Relaxed surfaces of SrIrF6 (R-3)

Miller indices refer to the conventional cell with roughly a = 5.9 Å, c = 15.0 Å. A slab's termination, or an adsorbate's site, needn't be the most stable one. Unless it was free, the lattice is the bulk crystal's, which may come from another functional.

A (01-12) slab (12 F, 2 Ir and 2 Sr atoms, net moment 2 μB), relaxed in RPBE:
16
Lattice="6.0474 0 0 0 6.2075 0 0 0 23.5407" pbc="T T F"
F 5.557 0.205 7.645
F 1.335 1.687 9.13
F 1.452 5.082 9.126
Ir 0.033 0.222 9.471
Sr 2.994 3.329 9.796
F 4.675 1.576 9.872
F 4.792 4.961 9.865
F 0.572 0.24 11.395
F 2.452 3.338 12.145
Sr 0.03 0.249 13.744
F 4.396 2.002 13.668
F 4.279 4.824 13.676
Ir 2.991 3.356 14.07
F 1.689 1.891 14.411
F 1.572 4.704 14.415
F 3.514 3.373 15.895
